Relaxed structures: HfSi3 on amorphous Al2O3

The learned potential PET-MAD made the oxide and the electrode by melting and quenching. DFT then relaxed the atoms toward forces of 0.1 eV/Å.

A periodic stack of oxide and electrode (Al58Hf19O87Si56), relaxed in r2SCAN:
220
Lattice="10.5 0 0 0 10.5 0 0 0 28.3834" pbc="T T T"
O 8.877 2.07 0.045
Al 2.485 5.933 0.038
Al 3.058 8.886 -0.003
O 4.364 9.943 0.17
Al 1.616 2.712 0.349
O 0.797 6.297 0.254
O 8.915 8.006 0.284
O 6.512 6.398 0.398
Al 8.409 9.811 0.393
O 9.046 5.464 0.511
Al 4.732 0.99 0.729
O 3.355 2.182 0.738
O 0.899 1.041 1.076
O 0.151 3.554 1.077
Al 5.215 5.49 1.162
Al 7.611 7.383 1.311
O 2.173 8.62 1.419
O 3.606 6.081 1.498
O 7.06 9.007 1.511
Al 0.009 5.289 1.662
Al 9.315 2.012 1.813
O 8.73 0.284 1.889
O 5.931 0.99 2.035
O 7.982 3.085 2.413
O 5.908 4.68 2.517
Al 0.908 0.588 2.774
Al 7.02 10.182 2.796
O 1.214 5.922 2.857
O 7.518 6.686 2.943
Al 6.62 2.196 3.147
Al 7.766 4.799 3.07
Al 2.909 6.17 3.113
Al 2.19 8.963 3.064
O 2.591 0.224 3.332
O 10.496 1.967 3.329
O 9.516 5.14 3.251
O 0.44 9.473 3.403
O 3.449 4.758 3.967
O 2.92 7.693 4.025
O 7.421 0.894 4.091
O 5.268 2.68 4.113
O 6.187 9.052 4.119
Al 5.253 4.475 4.238
Al 0.232 5.818 4.379
Al 6.699 7.358 4.355
O 7.185 4.299 4.671
O 5.462 6.19 4.848
Al 0.336 2.692 4.958
Al 2.731 0.568 5.097
Al 0.224 9.072 5.119
O 0.932 4.402 5.224
O 0.423 7.329 5.275
O 1.918 2.062 5.367
O 4.437 0.605 5.599
Al 2.747 4.406 5.593
O 1.904 9.55 5.618
Al 8.052 0.922 5.747
O 9.252 2.364 5.708
Al 5.46 9.636 5.746
Al 5.174 2.255 5.842
O 7.668 7.435 5.837
O 9.362 9.88 5.888
Al 2.64 7.875 5.957
Al 7.981 3.604 6.1
O 4.306 3.755 6.178
O 4.497 8.221 6.218
O 3.029 6.097 6.325
O 6.855 2.234 6.418
Al 4.781 6.455 6.471
O 6.978 10.107 6.533
Al 8.187 8.873 6.778
O 8.57 4.921 7.003
Al 7.742 6.356 7.342
O 5.99 5.988 7.701
O 8.271 7.846 8.199
Si 0.667 1.495 8.387
Si 2.43 8.823 8.58
Si 4.425 10.213 8.69
Si 5.779 4.79 9.134
Si 2.421 2.774 9.483
Si 9.723 3.072 9.475
Si 0.449 9.846 9.48
Si 4.555 1.865 9.876
Si 0.433 6.487 9.961
Hf 8.693 8.053 10.294
Hf 7.184 2.81 10.355
Si 2.538 7.342 10.422
Si 5.785 9.247 10.407
Si 7.767 0.136 10.541
Si 0.987 4.31 10.636
Si 4.316 5.851 10.62
Si 1.042 1.33 10.756
Si 7.834 5.487 10.775
Hf 3.159 9.913 11.06
Si 6.122 7.184 11.4
Si 4.776 3.755 11.652
Si 5.61 0.809 11.795
Si 9.695 2.689 11.822
Si 9.986 6.19 12.052
Hf 3.141 1.938 12.723
Si 6.88 4.21 12.703
Si 8.107 9.422 12.703
Si 3.068 7.756 12.822
Si 2.059 4.41 12.864
Hf 0.217 0.42 13.043
Hf 7.703 1.543 13.136
Si 10.225 8.347 13.068
Hf 5.342 9.199 13.408
Hf 7.769 6.752 13.533
Hf 4.56 5.616 13.571
Si 2.708 9.947 13.733
Si 9.648 4.39 13.771
Si 5.345 2.375 14.181
Hf 1.037 6.392 14.314
Si 1.482 2.528 14.614
Si 0.897 9.115 15.031
Si 9.515 1.889 15.074
Si 5.758 7.205 15.31
Hf 8.688 9.702 15.336
Hf 7.441 3.85 15.354
Si 9.138 6.017 15.741
Si 7.077 1.219 15.756
Hf 3.537 1.024 15.9
Si 2.932 5.198 15.913
Hf 3.311 8.084 15.899
Si 4.697 3.566 16.152
Si 5.73 9.648 16.184
Hf 0.245 4.066 16.357
Si 7.682 7.62 16.589
Si 1.096 1.434 16.885
Si 1.13 6.695 17.187
Hf 9.069 1.498 17.743
Hf 0.942 9.425 17.682
Si 8.458 4.177 17.912
Si 6.079 4.506 18.043
Si 4.923 1.744 18.092
Si 3.401 6.014 18.144
Si 8.826 9.264 18.251
Si 5.519 8.831 18.416
Si 6.769 6.772 18.607
Si 3.273 8.388 18.619
Si 2.683 1.198 18.727
Hf 9.447 6.619 18.713
Si 0.95 2.862 18.874
Si 1.32 5.255 19.111
Si 7.01 0.06 19.205
Hf 6.842 2.534 19.947
Si 2.129 9.865 20.211
Si 10.184 10.068 20.174
Si 9.73 1.885 20.328
O 2.021 5.742 20.771
O 9.523 6.934 20.881
O 4.955 4.415 21.118
O 7.816 3.984 21.364
Al 3.573 5.42 21.514
O 5.644 1.934 21.55
Al 0.527 6.317 21.579
O 6.733 6.645 21.728
Al 6.491 4.974 21.799
Al 6.413 0.188 21.895
Al 8.239 7.645 21.896
O 7.082 8.979 21.851
Al 9.354 3.514 22.123
O 0.162 4.737 22.472
O 4.039 6.885 22.477
Al 5.643 8.017 22.506
Al 4.75 3.141 22.614
O 4.913 9.738 22.705
O 3.086 4.2 22.812
O 1.176 7.368 22.883
O 7.388 0.743 23.189
O 5.904 4.404 23.427
Al 1.512 4.408 23.634
O 8.924 7.268 23.58
O 9.004 3.128 23.845
Al 2.775 6.911 23.825
O 4.581 1.928 23.924
Al 4.237 0.167 24.005
O 6.245 7.415 24.087
Al 8.003 1.737 24.338
Al 0.048 7.195 24.426
Al 5.715 5.769 24.501
O 1.208 2.955 24.574
O 2.562 0.458 24.745
O 1.45 5.873 24.673
O 3.101 8.338 24.899
O 0.273 9.002 25.019
O 4.094 6.032 25.071
Al 7.842 7.342 25.069
O 9.441 1.129 25.299
Al 10.075 2.858 25.278
Al 1.9 9.481 25.426
O 5.163 0.092 25.552
Al 2.29 2.018 25.579
O 7.864 9.082 25.598
Al 5.234 1.879 25.667
O 6.966 2.165 25.707
O 6.967 5.82 25.788
Al 9.404 9.912 25.791
O 9.52 6.931 26.036
O 3.754 2.768 26.145
Al 4.155 7.445 26.101
Al 6.334 9.608 26.469
O 9.964 3.944 26.564
O 5.591 8.095 26.699
O 1.338 1.808 27.085
O 1.953 9.669 27.18
Al 6.61 5.269 27.393
Al 7.273 1.994 27.547
O 3.146 7.289 27.524
O 9.79 10.069 27.52
O 7.213 0.12 27.648
O 7.426 3.813 27.717
O 5.455 2.027 27.781
Al 4.02 3.282 27.827
Al 9.801 6.748 27.779
Al 0.799 0.302 27.877
O 4.965 4.757 27.935
Al 9.182 3.813 28.076
O 2.447 4.208 28.093

A periodic stack of oxide and electrode (Al58Hf19O87Si56), relaxed in r2SCAN:
220
Lattice="10.5 0 0 0 10.5 0 0 0 27.633" pbc="T T T"
O 9.825 1.001 0.06
O 6.991 2.519 0.35
O 2.312 1.756 0.46
O 6.736 7.602 0.491
O 2.084 9.861 0.521
Al 2.052 8.007 0.684
Al 8.15 1.249 0.851
O 3.974 8.026 0.917
Al 0.254 10.043 0.917
O 4.976 3.717 1.191
Al 6.792 4.239 1.169
O 0.163 3.247 1.259
Al 1.298 4.726 1.358
O 2.103 6.434 1.534
O 0.44 8.369 1.661
Al 2.484 0.696 1.9
O 10.245 5.49 2.034
O 6.474 5.709 2.3
Al 7.042 7.357 2.26
Al 9.555 3.907 2.439
O 0.765 0.506 2.47
O 8.533 0.814 2.462
O 7.829 3.771 2.503
Al 4.301 8.409 2.612
Al 3.993 3.519 2.667
Al 10.332 7.108 2.722
O 2.468 4.4 2.791
O 3.52 1.852 3.005
O 6.019 8.616 3.019
O 3.502 9.921 2.963
O 8.611 7.503 3.099
Al 2.479 6.124 3.21
Al 9.911 1.146 3.451
O 3.913 6.991 3.687
O 9.946 2.913 3.858
Al 6.843 4.757 3.906
O 4.962 4.151 4.042
O 1.062 6.758 4.022
Al 4.004 0.642 4.198
O 5.798 0.571 4.607
O 8.721 5.315 4.567
Al 6.243 9.361 4.662
O 6.542 6.416 4.835
Al 8.281 7.029 4.912
O 9.688 0.451 5.101
O 7.3 3.288 5.061
Al 9.024 3.725 5.171
Al 4.876 6.866 5.255
O 7.73 8.832 5.348
O 4.857 8.641 5.53
O 3.129 0.38 5.697
Al 6.455 1.893 5.705
Al 4.2 3.988 5.693
O 9.822 7.675 5.723
O 2.599 3.24 5.895
Al 0.958 6.914 5.854
Al 9.339 9.354 5.865
O 4.894 2.451 6.225
O 2.15 8.103 6.267
O 4.335 5.615 6.367
O 9.91 3.002 6.492
O 0.894 5.322 6.528
Al 3.396 9.251 6.562
Al 9.476 1.308 6.774
Al 1.105 3.64 6.781
O 7.641 1.275 6.903
Al 3.208 1.791 6.952
O 9.828 10.141 7.383
O 1.391 1.983 7.699
Si 7.616 5.431 8.502
Si 4.217 0.236 8.589
Si 7.233 1.489 8.731
Hf 4.626 5.832 8.674
Si 4.764 8.409 8.703
Si 6.14 3.602 8.844
Si 10.367 9.864 9.022
Si 3.773 3.253 9.146
Si 1.013 1.461 9.358
Si 9.26 2.213 9.731
Si 6.722 7.551 9.713
Si 0.442 7.735 9.694
Si 2.341 6.347 10.069
Si 8.462 9.381 10.272
Si 9.14 4.454 10.472
Hf 6.054 10.327 10.526
Si 8.906 7.011 10.734
Si 3.245 10.255 10.651
Si 5.508 2.511 10.882
Si 0.871 4.677 11.12
Hf 6.676 5.184 11.145
Si 4.038 4.762 11.237
Hf 4.558 7.603 11.426
Si 2.046 8.365 11.543
Si 10.255 0.995 11.703
Hf 2.349 2.426 11.703
Hf 8.056 2.607 12.228
Hf 10.144 8.742 12.273
Si 8.03 10.404 12.473
Si 4.375 0.632 12.583
Si 1.487 0.001 13.051
Hf 9.303 5.813 13.081
Hf 2.188 6.002 13.098
Si 6.857 7.032 13.1
Si 5.994 9.26 13.068
Hf 4.922 3.113 13.438
Si 0.248 3.512 13.357
Si 4.836 5.783 13.454
Si 3.532 8.979 13.638
Si 7.073 4.503 13.789
Si 2.525 3.495 14.399
Hf 9.775 0.898 14.49
Si 7.222 1.871 14.602
Si 0.396 7.527 14.665
Hf 8.271 8.675 14.675
Hf 2.824 0.754 15.223
Hf 8.929 3.764 15.509
Hf 6.363 6.109 15.738
Si 3.526 6.258 15.741
Si 0.897 2.596 15.812
Si 5.492 0.97 15.892
Si 9.114 6.45 15.902
Si 3.806 8.579 16.025
Si 6.076 9.087 15.99
Si 0.678 9.485 15.976
Hf 1.147 5.257 16.131
Si 4.166 3.967 16.19
Si 6.412 3.396 16.251
Si 8.823 10.25 16.901
Si 9.319 1.95 17.48
Si 2.351 1.368 17.923
Si 7.895 5.312 17.882
Si 6.512 0.075 18.048
Si 9.934 6.535 18.096
Hf 4.826 2.205 18.206
Si 0.786 3.045 18.156
Hf 7.739 8.181 18.178
Si 5.033 8.67 18.286
Si 10.338 8.932 18.291
Hf 2.423 9.252 18.297
Si 5.888 6.333 18.423
Si 2.752 6.445 18.363
Si 7.545 3.05 18.563
Si 1.011 5.184 19.028
Si 4.352 4.804 19.131
Al 3.259 0.6 20.388
O 7.822 8.41 20.438
O 4.663 1.948 20.497
O 2.12 9.738 20.542
O 7.493 0.81 20.726
O 4.566 4.575 20.943
O 9.933 0.694 20.979
Al 8.825 2.147 20.989
O 10.009 3.442 21.07
O 2.271 1.927 21.241
Al 8.604 9.9 21.16
Al 5.866 0.918 21.341
O 4.645 10.114 21.297
Al 3.644 3.096 21.508
Al 0.709 10.099 21.504
Al 7.343 7.154 21.554
O 5.506 7.245 21.702
Al 1.015 3.114 21.795
O 10.042 8.825 21.889
O 7.216 5.331 21.982
O 2.287 4.333 22.112
Al 5.438 5.525 22.097
Al 4.605 8.668 22.266
O 8.288 2.569 22.78
O 8.17 10.114 22.925
O 6.032 1.425 22.983
Al 8.175 4.304 23.146
O 7.92 7.518 23.187
O 4.031 2.97 23.294
O 3.183 8.587 23.332
O 1.084 10.492 23.29
Al 9.226 8.734 23.502
O 0.717 2.745 23.553
Al 3.187 4.485 23.61
O 4.721 5.431 23.74
O 5.551 9.005 23.748
Al 7.704 1.12 23.782
O 9.568 4.93 24.068
Al 1.693 9.053 24.124
Al 0.457 1.238 24.404
Al 5.089 1.986 24.411
O 0.209 8.159 24.445
Al 6.878 8.157 24.489
Al 0.473 4.089 24.648
O 7.247 4.437 24.725
Al 4.135 9.482 24.79
O 9.296 0.864 24.895
O 2.046 4.953 24.86
O 3.99 0.742 25.022
O 6.6 1.153 25.28
Al 5.623 5.099 25.338
O 8.244 8.931 25.271
O 6.461 6.82 25.623
O 2.521 9.444 25.629
O 5.028 3.396 25.822
Al 8.72 4.673 25.818
O 1.359 1.488 25.885
O 10.132 3.591 26.15
Al 0.011 7.679 26.141
O 5.214 9.055 26.236
O 9.274 6.432 26.343
Al 8.956 10.291 26.313
Al 2.55 5.615 26.483
O 4.29 6.062 26.497
Al 6.009 0.123 26.599
Al 2.781 0.589 26.638
O 1.589 7.12 26.758
Al 7.666 6.731 26.941
O 10.149 9.156 27.013
Al 5.078 7.565 27.213
O 7.485 4.999 27.301
Al 0.748 2.509 27.354
Al 5.248 2.617 27.438
O 1.917 4.312 27.415
O 4.689 0.951 27.451
O 7.534 10.419 27.45

A periodic stack of oxide and electrode (Al58Hf19O87Si56), relaxed in r2SCAN:
220
Lattice="10.5 0 0 0 10.5 0 0 0 28.6055" pbc="T T T"
O 8.838 8.52 0.06
O 1.013 0.927 0.235
O 6.524 0.248 0.284
O 8.704 2.087 0.437
O 6.238 7.595 0.426
Al 6.973 6.027 0.569
Al 7.136 9.073 0.586
Al 9.919 7.261 0.745
Al 2.557 1.556 1.246
Al 10.234 1.665 1.152
O 5.472 5.181 1.245
Al 3.953 6.251 1.171
O 8.526 6.387 1.528
Al 2.317 8.806 1.491
Al 7.557 1.101 1.672
O 0.892 7.67 1.729
O 3.638 2.871 1.912
O 6.472 2.355 2.139
O 2.667 5.366 2.061
O 3.721 7.829 2.134
Al 5.319 3.602 2.24
O 2.626 10.481 2.195
O 1.057 2.3 2.294
O 7.431 9.778 2.27
O 9.319 1.051 2.569
Al 1.495 6.265 3.075
Al 8.649 6.079 3.243
Al 2.895 3.799 3.252
O 10.35 5.676 3.437
Al 0.075 1.598 3.668
O 4.597 4.348 3.721
O 7.658 4.78 3.78
Al 2.708 0.432 3.915
Al 4.032 7.983 3.941
Al 7.334 9.093 3.86
O 8.526 7.714 4.065
O 5.9 8.089 4.146
O 2.116 7.522 4.219
O 3.057 2.122 4.318
O 1.872 4.775 4.336
O 0.994 0.288 4.51
O 3.773 9.688 4.545
O 10.166 2.845 4.765
Al 0.201 4.567 4.907
O 7.385 10.374 5.227
Al 4.733 5.053 5.306
O 4.235 6.769 5.346
O 5.824 2.549 5.457
Al 7.724 4.526 5.499
Al 4.124 2.355 5.75
Al 9.058 7.359 5.743
O 9.252 5.577 5.765
Al 5.926 7.341 5.835
Al 1.727 7.64 5.935
Al 7.111 1.593 6.036
O 6.315 5.535 6.003
O 0.01 8.338 5.987
Al 0.676 10.043 6.128
O 8.244 2.965 6.347
O 3.704 4.027 6.324
Al 3.879 9.846 6.358
O 7.586 7.933 6.536
O 0.734 3.94 6.612
O 2.23 9.221 6.583
O 3.842 0.989 6.728
Al 10.024 2.625 6.662
O 5.306 8.87 6.704
Al 6.947 9.563 6.851
O 10.393 0.874 6.966
Al 2.251 4.568 7.187
O 1.891 6.377 7.176
O 7.024 0.675 7.577
Si 1.364 6.792 8.882
Hf 10.461 0.847 9.221
Si 9.84 5.698 9.245
Si 2.49 1.732 9.503
Si 10.153 3.423 9.461
Si 2.76 4.084 9.512
Hf 7.12 0.514 9.649
Si 0.741 8.906 9.557
Si 5 9.198 9.733
Si 8.91 9.06 9.824
Si 7.978 6.858 9.905
Si 4.976 4.741 10.172
Si 3.157 7.515 10.291
Si 4.55 1 10.373
Si 6.199 2.805 10.58
Si 8.829 2.101 10.967
Si 1.067 4.393 11.251
Hf 2.45 10.084 11.351
Hf 5.668 6.902 11.456
Si 0.995 1.913 11.562
Hf 0.439 7.152 11.731
Hf 8.746 4.732 11.766
Hf 3.508 3.046 11.937
Si 5.855 9.799 11.876
Si 8.318 7.851 12.13
Hf 9.886 10.262 12.157
Si 6.092 4.374 12.628
Si 2.981 7.163 12.693
Hf 7.063 1.751 12.947
Si 4.331 0.872 13.148
Si 9.689 2.382 13.414
Si 0.156 5.232 13.624
Si 1.495 8.906 13.613
Si 7.564 9.607 13.595
Si 7.17 6.329 13.666
Hf 4.563 8.897 14.039
Si 2.286 4.026 14.135
Hf 1.681 1.186 14.156
Hf 9.456 7.804 14.67
Hf 4.618 5.787 14.765
Si 9.645 0.067 14.891
Hf 8.336 4.28 14.892
Si 6.591 2.315 15.541
Si 6.605 7.754 15.498
Si 10.394 2.554 15.844
Si 0.283 4.945 15.947
Si 1.188 9.329 16.001
Hf 7.141 10.287 16.061
Si 3.367 7.931 16.208
Si 4.549 10.138 16.389
Si 5.104 3.72 16.595
Si 2.53 0.715 16.663
Hf 2.379 3.35 16.764
Si 8.415 2.147 16.977
Si 6.425 5.673 17.002
Si 8.881 5.966 16.981
Si 2.15 6.06 17.014
Si 8.521 8.332 17.34
Hf 5.703 8.072 18.113
Si 0.058 9.24 18.122
Si 5.346 0.321 18.522
Hf 2.807 9.239 18.507
Si 4.333 2.61 18.608
Si 7.651 10.435 18.677
Hf 10.141 1.333 18.944
Si 2.346 1.384 18.916
Si 6.217 4.048 18.918
Si 1.131 7.165 18.881
Si 2.876 4.762 18.972
Si 8.401 3.326 19.142
Si 9.674 5.604 19.148
Si 0.768 3.751 19.279
Si 8.097 7.645 19.574
Si 3.681 6.853 19.708
Si 6.157 6.132 19.996
O 9.942 0.784 21.035
Al 8.77 9.714 21.105
Al 8.53 2.087 21.419
O 3.448 6.827 21.516
O 10.428 8.964 21.56
O 6.521 6.166 21.665
O 2.755 9.927 21.699
O 7.657 0.516 21.854
O 5.009 1.344 21.902
O 7.212 3.342 21.921
O 4.098 3.905 21.853
O 1.666 1.697 22.026
Al 0.91 10.432 21.976
O 5.435 8.935 22.059
Al 3.682 8.493 22.203
Al 3.296 1.09 22.258
Al 5.519 3.055 22.3
O 9.575 3.217 22.437
Al 6.098 0.057 22.5
Al 3.251 5.246 22.49
Al 6.634 7.677 22.543
Al 9.77 7.711 22.594
O 8.188 8.492 22.588
Al 0.814 3.076 22.735
O 9.519 5.931 22.673
Al 8.305 4.544 22.773
O 1.539 4.757 22.887
O 0.539 7.508 23.847
O 1.028 10.156 23.774
Al 0.396 5.753 23.854
O 3.326 8.134 23.88
O 3.35 1.182 24.042
O 5.585 2.978 24.076
O 3.949 5.498 24.109
O 5.873 0.1 24.227
O 6.195 7.454 24.234
O 7.688 4.961 24.331
O 0.848 2.536 24.425
Al 1.714 8.591 24.698
Al 1.764 0.905 24.825
Al 4.511 7.057 24.902
Al 4.86 1.552 24.953
Al 4.924 4.302 25.091
Al 7.118 6.282 25.275
O 0.172 5.115 25.458
Al 5.848 9.628 25.77
O 4.057 3.016 25.931
O 5.563 5.713 25.942
O 2.297 9.812 25.927
Al 0.529 3.352 25.991
O 2.103 7.215 26.049
O 8.558 6.907 26.171
O 4.651 8.329 26.201
O 5.058 0.57 26.447
O 1.537 1.64 26.503
O 7.343 9.32 26.508
O 10.35 9.519 26.691
Al 8.868 8.646 26.847
O 9.487 3.524 26.86
Al 9.369 5.414 26.86
Al 2.89 2.667 27.135
O 1.857 4.125 27.146
Al 3.136 8.265 27.103
Al 1.751 5.938 27.291
Al 1.237 10.357 27.362
O 6.425 2.711 27.535
Al 8.017 3.218 27.852
Al 5.479 1.343 27.962
O 7.894 5.032 27.993
O 0.084 6.222 27.997
O 3.166 6.642 28.212
O 3.654 1.669 28.37
O 2.351 9.213 28.379

A periodic stack of oxide and electrode (Al58Hf19O87Si56), relaxed in r2SCAN:
220
Lattice="10.5 0 0 0 10.5 0 0 0 28.0934" pbc="T T T"
O 8.364 0.175 0.196
Al 5.016 5.057 0.418
O 8.27 2.626 0.596
O 5.474 3.272 0.598
Al 7.743 6.928 0.582
O 5.982 6.453 0.691
O 3.295 5.271 0.911
O 4.692 0.636 1.022
O 3.868 8.437 1.054
Al 2.246 7.51 1.169
Al 3.048 10.098 1.18
Al 0.922 2.057 1.295
O 0.768 6.319 1.257
O 7.095 8.474 1.527
Al 6.974 3.082 1.646
Al 8.604 0.825 1.795
O 1.761 3.467 1.802
O 1.552 9.083 1.83
O 2.291 1.064 1.93
Al 5.412 7.952 1.889
O 8.533 6.662 2.243
O 10.056 1.763 2.372
O 7.038 1.432 2.482
Al 2.282 5.066 2.472
O 9.272 9.805 2.545
Al 5.465 0.662 2.621
O 6.836 4.429 2.659
Al 10.202 6.235 2.689
O 2.695 6.815 2.834
Al 8.293 8.373 2.842
Al 2.89 2.446 3.045
O 5.373 9.49 3.093
Al 0.413 9.255 3.192
O 5.343 6.919 3.405
O 3.481 4.117 3.456
O 0.721 5.138 3.637
O 4.444 1.661 3.656
O 10.088 7.725 3.726
Al 6.606 5.669 3.834
Al 0.046 1.544 4.023
O 1.634 2.229 4.303
Al 3.497 7.257 4.363
O 7.641 8.377 4.53
O 0.49 10.404 4.506
Al 5.999 9.092 4.726
O 9.074 1.424 4.972
O 8.078 5.771 5
O 2.101 8.38 5.014
Al 4.06 4.474 5.096
O 5.706 4.988 5.221
O 6.162 0.285 5.336
Al 9.067 7.317 5.33
Al 1.195 5.221 5.359
O 2.928 5.819 5.372
O 4.526 8.419 5.439
Al 4.873 1.649 5.464
Al 7.554 1.324 5.843
O 6.474 2.68 5.942
O 3.376 0.619 6.035
Al 2.163 2.102 6.017
O 3.753 2.998 5.968
O 0.145 6.457 6.032
Al 9.966 0.094 6.081
Al 3.187 9.392 6.073
Al 7.178 4.447 6.214
O 9.879 8.794 6.242
O 1.168 3.758 6.327
Al 0.947 7.988 6.367
O 0.61 1.367 6.794
O 8.413 0.333 7.056
O 8.729 3.446 7.09
Al 10.48 3.002 7.388
O 2.145 8.821 7.441
Si 6.918 6.117 8.102
Si 6.373 8.38 8.359
Si 7.904 10.204 8.574
Si 8.404 3.531 8.864
Si 2.189 8.558 9.174
Si 1.605 5.144 9.437
Si 5.056 5.542 9.439
Si 8.771 5.801 9.52
Si 4.423 7.791 9.522
Si 7.188 1.603 9.741
Si 0.234 7.302 9.677
Si 3.571 3.689 9.837
Si 9.772 9.504 9.835
Si 0.028 3.405 9.865
Si 4.847 1.691 9.97
Si 1.764 1.978 10.557
Si 1.425 10.209 10.65
Hf 6.717 7.007 11.002
Si 7.649 9.929 11.282
Si 4.65 0.29 11.837
Si 2.443 5.194 11.778
Hf 10.16 5.517 11.757
Si 4.514 8.439 11.825
Si 5.691 4.676 12.133
Hf 6.747 1.996 12.33
Hf 10.149 8.725 12.289
Hf 3.62 2.845 12.495
Si 1.062 1.685 12.745
Si 1.812 7.262 12.829
Si 7.851 4.578 12.987
Si 8.682 0.368 13.217
Si 8.236 7.029 13.205
Hf 2.611 9.805 13.235
Si 1.183 3.97 13.519
Hf 4.327 6.462 13.65
Hf 6.411 9.199 13.642
Si 4.894 1.167 14.105
Hf 9.426 2.707 14.183
Si 10.42 6.523 14.181
Si 0.222 0.016 14.41
Si 3.057 4.31 14.898
Si 7.21 1.272 14.998
Hf 5.931 3.913 15.034
Hf 2.331 1.776 15.247
Si 2.268 7.295 15.238
Si 8.394 4.858 15.627
Si 6.324 6.597 15.564
Si 4.573 8.346 15.68
Si 2.42 9.625 15.943
Si 7.651 8.739 16.013
Hf 0.557 4.573 16.085
Si 9.54 7.097 16.25
Si 9.939 9.541 16.447
Si 10.373 1.703 16.486
Hf 5.323 0.321 16.61
Hf 3.866 5.807 16.923
Si 4.289 2.907 17.045
Hf 8.025 2.763 17.295
Hf 1.171 7.834 17.724
Si 6.634 5.136 17.762
Si 1.868 2.164 17.899
Hf 6.141 7.853 18.076
Si 2.285 10.329 18.218
Si 10.398 3.318 18.517
Si 1.528 5.309 18.536
Hf 9.204 5.725 18.524
Si 8.889 8.455 18.484
Si 7.251 10.256 18.64
Hf 9.948 0.475 18.857
Si 4.502 9.787 18.957
Si 5.282 1.579 19.148
Si 3.402 3.911 19.076
Si 3.508 7.431 19.227
Si 5.04 5.641 19.52
Si 7.538 1.73 19.772
O 9.447 6.166 20.546
Al 9.84 7.898 20.829
O 0.008 0.628 20.944
O 1.026 8.316 21.447
O 2.936 0.286 21.501
O 7.874 1.999 21.504
Al 1.325 10.082 21.521
Al 3.814 1.785 21.832
Al 9.447 4.998 21.834
Al 9.597 1.765 21.925
O 7.691 4.618 21.906
O 5.162 2.999 22.024
O 10.305 3.387 22.012
O 8.808 8.568 22.007
O 0.909 5.752 22.34
O 2.771 3.205 22.375
O 6.231 7.365 22.389
Al 6.833 3.208 22.465
Al 2.059 7.176 22.554
Al 1.318 4.059 22.693
O 3.504 5.877 22.847
O 3.484 8.352 22.799
Al 4.234 4.252 22.948
Al 7.415 8.618 22.987
Al 7.331 6.033 23.145
Al 4.71 7.139 23.278
O 1.405 10.291 23.321
O 9.118 5.766 23.412
Al 3.213 10.006 23.389
O 4.19 0.989 23.53
O 9.483 1.123 23.61
O 5.924 4.998 23.602
O 6.909 10.12 23.609
O 6.788 2.322 24.091
Al 0.148 6.047 24.245
Al 7.817 0.877 24.282
O 1.322 7.411 24.327
O 0.915 4.375 24.383
O 7.58 7.501 24.395
Al 0.395 0.505 24.515
Al 5.072 2.017 24.647
O 4.326 3.603 24.671
O 5.016 6.901 25.073
O 3.254 9.384 25.164
O 1.108 1.898 25.401
Al 5.263 5.084 25.359
Al 0.459 3.519 25.813
Al 1.727 8.461 25.752
O 9.98 5.995 25.89
Al 6.616 7.445 25.852
O 0.729 9.974 25.928
O 8.217 0.603 25.981
O 6.903 5.461 26.136
O 9.227 3.319 26.246
O 4.972 1.232 26.279
Al 4.361 9.994 26.382
Al 8.577 5.024 26.483
O 5.917 9.192 26.501
Al 1.603 0.917 26.838
O 4.331 4.822 26.877
O 1.15 4.525 27.14
O 7.886 7.936 27.134
Al 7.586 9.699 27.079
Al 8.917 1.741 27.312
O 1.583 7.483 27.296
O 2.884 2.456 27.533
Al 0.283 6.13 27.547
O 2.895 10.339 27.482
Al 2.783 4.23 27.614
O 0.254 1.542 27.845
Al 4.538 1.931 27.9
O 8.979 5.701 28.066
